Relaxed structures from a DFT study of H2S adsorbed on 4H-SiC(000-1), with one H on each top C atom

They can include metastable forms and reference structures, such as a clean host or a free molecule. Learned potentials proposed many of the starting structures, and made any amorphous part.

A slab (C48H26SSi48), relaxed in r2SCAN+rVV10 with the first 36 atoms held:
123
Lattice="10.6518 0 0 -5.3259 9.2248 0 0 0 28" pbc="T T F"
H 0 0 5
H 5.326 0 5
H 2.663 1.537 5
H 7.989 1.537 5
H 0 3.075 5
H 5.326 3.075 5
H -2.663 4.612 5
H 2.663 4.612 5
H 0 6.15 5
H 5.326 6.15 5
H -2.663 7.687 5
H 2.663 7.687 5
Si 0 0 6.491
Si 5.326 0 6.491
Si 2.663 1.537 6.491
Si 7.989 1.537 6.491
Si 0 3.075 6.491
Si 5.326 3.075 6.491
Si -2.663 4.612 6.491
Si 2.663 4.612 6.491
Si 0 6.15 6.491
Si 5.326 6.15 6.491
Si -2.663 7.687 6.491
Si 2.663 7.687 6.491
C 3.551 0 7.114
C 8.877 0 7.114
C 0.888 1.537 7.114
C 6.213 1.537 7.114
C -1.775 3.075 7.114
C 3.551 3.075 7.114
C 0.888 4.612 7.114
C 6.213 4.612 7.114
C -1.775 6.15 7.114
C 3.551 6.15 7.114
C -4.438 7.687 7.114
C 0.888 7.687 7.114
Si 3.551 0 9.005
Si 8.877 0 9.005
Si 0.888 1.537 9.005
Si 6.214 1.537 9.005
Si -1.775 3.075 9.005
Si 3.551 3.075 9.005
Si 0.888 4.612 9.005
Si 6.214 4.612 9.005
Si -1.775 6.15 9.005
Si 3.551 6.15 9.005
Si -4.438 7.687 9.005
Si 0.888 7.687 9.005
C 0 0 9.639
C 5.326 0 9.639
C 2.663 1.537 9.639
C 7.989 1.537 9.639
C 0 3.075 9.639
C 5.326 3.075 9.64
C -2.663 4.612 9.639
C 2.663 4.612 9.64
C 0 6.15 9.639
C 5.326 6.149 9.64
C -2.663 7.687 9.639
C 2.663 7.687 9.639
Si 0 0 11.523
Si 5.326 -0.001 11.523
Si 2.663 1.537 11.522
Si 7.989 1.537 11.522
Si 0 3.075 11.523
Si 5.326 3.075 11.523
Si -2.662 4.612 11.522
Si 2.663 4.612 11.523
Si 0 6.15 11.522
Si 5.326 6.149 11.523
Si -2.663 7.687 11.523
Si 2.663 7.687 11.522
C 1.775 0 12.152
C 7.101 0 12.153
C -0.888 1.537 12.153
C 4.438 1.537 12.153
C 1.775 3.074 12.153
C 7.102 3.075 12.151
C -0.887 4.612 12.153
C 4.439 4.612 12.156
C -3.55 6.149 12.153
C 1.775 6.15 12.151
C -0.888 7.687 12.153
C 4.438 7.687 12.153
Si 7.102 0 14.044
Si -0.888 1.538 14.044
Si 4.439 1.536 14.044
Si 1.774 3.076 14.044
Si 7.103 3.074 14.041
Si -0.887 4.612 14.044
Si 4.437 4.611 14.047
Si -3.549 6.149 14.043
Si 1.774 6.15 14.041
Si -0.887 7.686 14.045
Si 4.437 7.689 14.043
Si -3.551 9.224 14.043
C 0 0 14.64
C 5.326 -0.001 14.641
C 2.663 1.537 14.64
C 7.989 1.537 14.64
C 0 3.075 14.641
C 5.329 3.073 14.639
C -2.663 4.612 14.64
C 2.661 4.613 14.639
C 0 6.149 14.64
C 5.327 6.151 14.641
C -2.663 7.687 14.64
C 2.663 7.686 14.64
H 0 0 15.742
H 2.654 1.529 15.742
H 7.987 1.54 15.741
H 0 3.076 15.742
H 5.349 3.061 15.739
H 2.643 4.623 15.739
H 7.988 4.61 15.741
H 0.004 6.148 15.741
H 5.336 6.169 15.742
H -2.663 7.686 15.742
H 2.661 7.683 15.741
H 0.002 9.223 15.742
H 4.538 4.697 17.4
H 3.614 3.019 17.569
S 4.012 3.987 18.41

A slab (C48H26SSi48), relaxed in r2SCAN+rVV10 with the first 36 atoms held:
123
Lattice="10.6518 0 0 -5.3259 9.2248 0 0 0 28" pbc="T T F"
H 0 0 5
H 5.326 0 5
H 2.663 1.537 5
H 7.989 1.537 5
H 0 3.075 5
H 5.326 3.075 5
H -2.663 4.612 5
H 2.663 4.612 5
H 0 6.15 5
H 5.326 6.15 5
H -2.663 7.687 5
H 2.663 7.687 5
Si 0 0 6.491
Si 5.326 0 6.491
Si 2.663 1.537 6.491
Si 7.989 1.537 6.491
Si 0 3.075 6.491
Si 5.326 3.075 6.491
Si -2.663 4.612 6.491
Si 2.663 4.612 6.491
Si 0 6.15 6.491
Si 5.326 6.15 6.491
Si -2.663 7.687 6.491
Si 2.663 7.687 6.491
C 3.551 0 7.114
C 8.877 0 7.114
C 0.888 1.537 7.114
C 6.213 1.537 7.114
C -1.775 3.075 7.114
C 3.551 3.075 7.114
C 0.888 4.612 7.114
C 6.213 4.612 7.114
C -1.775 6.15 7.114
C 3.551 6.15 7.114
C -4.438 7.687 7.114
C 0.888 7.687 7.114
Si 3.551 0 9.005
Si 8.877 0 9.005
Si 0.888 1.537 9.005
Si 6.214 1.537 9.005
Si -1.775 3.075 9.005
Si 3.551 3.075 9.005
Si 0.888 4.612 9.005
Si 6.214 4.612 9.005
Si -1.775 6.15 9.005
Si 3.551 6.15 9.005
Si -4.438 7.687 9.005
Si 0.888 7.687 9.005
C 0 0 9.639
C 5.326 0 9.639
C 2.663 1.538 9.639
C 7.989 1.537 9.639
C 0 3.075 9.639
C 5.326 3.075 9.639
C -2.663 4.612 9.639
C 2.663 4.612 9.639
C 0 6.15 9.639
C 5.326 6.15 9.639
C -2.663 7.687 9.639
C 2.663 7.687 9.639
Si 0 0 11.522
Si 5.326 0 11.523
Si 2.663 1.538 11.522
Si 7.989 1.537 11.522
Si 0 3.075 11.523
Si 5.326 3.075 11.522
Si -2.663 4.612 11.523
Si 2.664 4.612 11.522
Si 0 6.15 11.523
Si 5.326 6.15 11.523
Si -2.663 7.687 11.523
Si 2.663 7.688 11.522
C 1.775 0 12.151
C 7.101 0 12.153
C -0.888 1.537 12.153
C 4.438 1.537 12.153
C 1.775 3.075 12.153
C 7.101 3.074 12.151
C -0.888 4.612 12.154
C 4.439 4.612 12.153
C -3.55 6.15 12.154
C 1.776 6.15 12.151
C -0.888 7.687 12.154
C 4.438 7.687 12.153
Si 1.774 0.002 14.04
Si 7.101 0 14.044
Si 4.439 1.537 14.044
Si 9.764 1.537 14.044
Si 1.776 3.075 14.044
Si 7.1 3.073 14.04
Si -0.887 4.612 14.046
Si 4.439 4.612 14.044
Si 7.099 6.149 14.045
Si 1.777 6.15 14.04
Si -0.886 7.688 14.045
Si 4.438 7.687 14.044
C 0.001 0 14.64
C 5.326 0 14.642
C 2.663 1.537 14.64
C 7.989 1.538 14.64
C 0 3.074 14.641
C 5.326 3.075 14.64
C 2.663 4.613 14.64
C 7.988 4.61 14.639
C 0.003 6.15 14.639
C 5.325 6.15 14.642
C -2.664 7.689 14.639
C 2.663 7.687 14.64
H 0.002 -0.001 15.741
H 2.662 1.535 15.741
H 7.986 1.539 15.741
H 0.003 3.07 15.743
H 5.329 3.075 15.741
H 2.662 4.615 15.741
H 7.971 4.592 15.74
H 5.325 6.148 15.743
H 0.027 6.156 15.739
H -2.679 7.715 15.74
H 2.661 7.685 15.741
H 0.001 9.224 15.743
H -1.817 6.222 17.118
H -0.942 4.824 18.114
S -1.621 5.942 18.417

A slab (C48H26SSi48), relaxed in r2SCAN+rVV10 with the first 36 atoms held:
123
Lattice="10.6518 0 0 -5.3259 9.2248 0 0 0 28" pbc="T T F"
H 0 0 5
H 5.326 0 5
H 2.663 1.537 5
H 7.989 1.537 5
H 0 3.075 5
H 5.326 3.075 5
H -2.663 4.612 5
H 2.663 4.612 5
H 0 6.15 5
H 5.326 6.15 5
H -2.663 7.687 5
H 2.663 7.687 5
Si 0 0 6.491
Si 5.326 0 6.491
Si 2.663 1.537 6.491
Si 7.989 1.537 6.491
Si 0 3.075 6.491
Si 5.326 3.075 6.491
Si -2.663 4.612 6.491
Si 2.663 4.612 6.491
Si 0 6.15 6.491
Si 5.326 6.15 6.491
Si -2.663 7.687 6.491
Si 2.663 7.687 6.491
C 3.551 0 7.114
C 8.877 0 7.114
C 0.888 1.537 7.114
C 6.213 1.537 7.114
C -1.775 3.075 7.114
C 3.551 3.075 7.114
C 0.888 4.612 7.114
C 6.213 4.612 7.114
C -1.775 6.15 7.114
C 3.551 6.15 7.114
C -4.438 7.687 7.114
C 0.888 7.687 7.114
Si 3.551 0 9.005
Si 8.877 0 9.005
Si 0.888 1.537 9.005
Si 6.214 1.537 9.005
Si -1.775 3.075 9.005
Si 3.551 3.075 9.005
Si 0.888 4.612 9.005
Si 6.214 4.612 9.005
Si -1.775 6.15 9.005
Si 3.551 6.15 9.005
Si -4.438 7.687 9.005
Si 0.888 7.687 9.005
C 0 0 9.64
C 5.326 0 9.639
C 2.663 1.537 9.64
C 7.989 1.537 9.639
C 0 3.075 9.639
C 5.326 3.075 9.64
C -2.663 4.612 9.639
C 2.663 4.612 9.639
C 0 6.149 9.639
C 5.326 6.15 9.639
C -2.663 7.687 9.639
C 2.663 7.687 9.64
Si 0 0 11.523
Si 5.326 0 11.522
Si 2.663 1.537 11.523
Si 7.989 1.537 11.522
Si 0 3.075 11.522
Si 5.326 3.075 11.523
Si -2.663 4.612 11.522
Si 2.663 4.612 11.522
Si 0 6.149 11.522
Si 5.326 6.149 11.522
Si -2.663 7.687 11.523
Si 2.663 7.687 11.523
C 1.776 -0.001 12.155
C 7.101 0 12.153
C -0.888 1.538 12.151
C 4.438 1.537 12.154
C 1.775 3.075 12.152
C 7.101 3.075 12.153
C -0.888 4.612 12.153
C 4.438 4.612 12.153
C -3.551 6.149 12.151
C 1.775 6.149 12.153
C -0.887 7.687 12.151
C 4.439 7.687 12.154
Si 1.775 0 14.047
Si 7.102 0 14.044
Si -0.888 1.538 14.041
Si 4.439 1.538 14.045
Si 1.774 3.076 14.042
Si 7.102 3.074 14.044
Si -0.887 4.612 14.044
Si 4.438 4.612 14.044
Si -3.55 6.147 14.041
Si 1.775 6.149 14.044
Si -0.886 7.686 14.041
Si 4.437 7.687 14.045
C 10.65 0.001 14.64
C 2.663 1.539 14.641
C 7.989 1.537 14.64
C 0 3.074 14.64
C 5.326 3.075 14.641
C -2.663 4.612 14.64
C 2.663 4.612 14.64
C 0 6.149 14.64
C 5.327 6.15 14.641
C -2.661 7.684 14.637
C 2.662 7.687 14.641
C -0.001 9.224 14.641
H -0.011 0.02 15.74
H 7.993 1.538 15.741
H 2.653 1.555 15.742
H 0.001 3.071 15.741
H 5.327 3.076 15.742
H -2.663 4.613 15.741
H 2.661 4.61 15.741
H 5.326 6.142 15.742
H -0.001 6.15 15.741
H -2.647 7.662 15.737
H 2.661 7.687 15.742
H 0.003 9.221 15.742
H -4.226 8.121 17.515
H -2.638 9.207 17.538
S -3.562 8.835 18.438
